Relaxed structures from a DFT study of the aqueous cleavage of the Al-O bond of Al(OH)2(H2O)-OSi(OH)3 (a cluster model of a silicate of Al) by water; 3 further explicit waters, hydrolysis

They can include metastable forms and fragments. Learned potentials proposed many of the starting structures.

The reactants' complex (1 Al, 15 H, 11 O and 1 Si atoms, singlet), relaxed in B3LYP-D4 in a continuum of water:
28
pbc="F F F"
O -1.071 2.436 -2.477
Si -1.148 1.285 -1.299
O -2.526 1.569 -0.455
O -1.272 -0.138 -2.105
O 0.144 1.304 -0.341
Al 0.991 0.447 0.906
O 2.707 0.643 0.636
O 0.316 0.884 2.461
O 0.613 -1.349 0.662
O -1.821 -1.977 1.313
O 3.206 -0.207 -1.897
O 0.985 -1.715 -1.918
O -2.327 0.58 2.098
H -1.137 3.363 -2.205
H -2.538 1.242 0.478
H -0.48 -0.724 -2.116
H 3.331 0.274 1.276
H 0.69 0.503 3.267
H -0.32 -1.651 0.931
H 0.762 -1.653 -0.284
H -2.142 -1.111 1.67
H -1.885 -2.602 2.051
H 3.165 0.568 -2.476
H 3.093 0.149 -0.975
H 1.828 -1.192 -2.029
H 1.116 -2.562 -2.369
H -1.385 0.76 2.372
H -2.895 0.875 2.825

The products' complex (1 Al, 15 H, 11 O and 1 Si atoms, singlet), relaxed in B3LYP-D4 in a continuum of water:
28
pbc="F F F"
O 1.375 -2.038 -0.397
Si 0.258 -1.927 -1.576
O 0.676 -0.955 -2.818
O 0.163 -3.452 -2.178
O -1.174 -1.395 -0.97
Al -0.35 0.034 2.224
O -0.612 0.403 3.897
O 1.291 -0.404 1.73
O -0.602 1.547 1.175
O -1.456 -1.191 1.635
O 1.904 1.82 0.27
O 0.657 1.672 -2.233
O -1.881 1.217 -1.062
H 1.348 -1.42 0.384
H 0.696 0.026 -2.643
H -0.323 -3.588 -3.004
H -0.101 1.113 4.308
H 1.882 -0.785 2.395
H 0.261 1.912 0.838
H -1.195 1.457 0.356
H -1.321 -1.42 0.025
H -2.379 -1.176 1.923
H 1.987 0.986 0.793
H 2.582 2.428 0.603
H 1.178 1.762 -1.405
H -0.274 1.733 -1.936
H -1.763 0.238 -1.164
H -2.826 1.403 -1.172
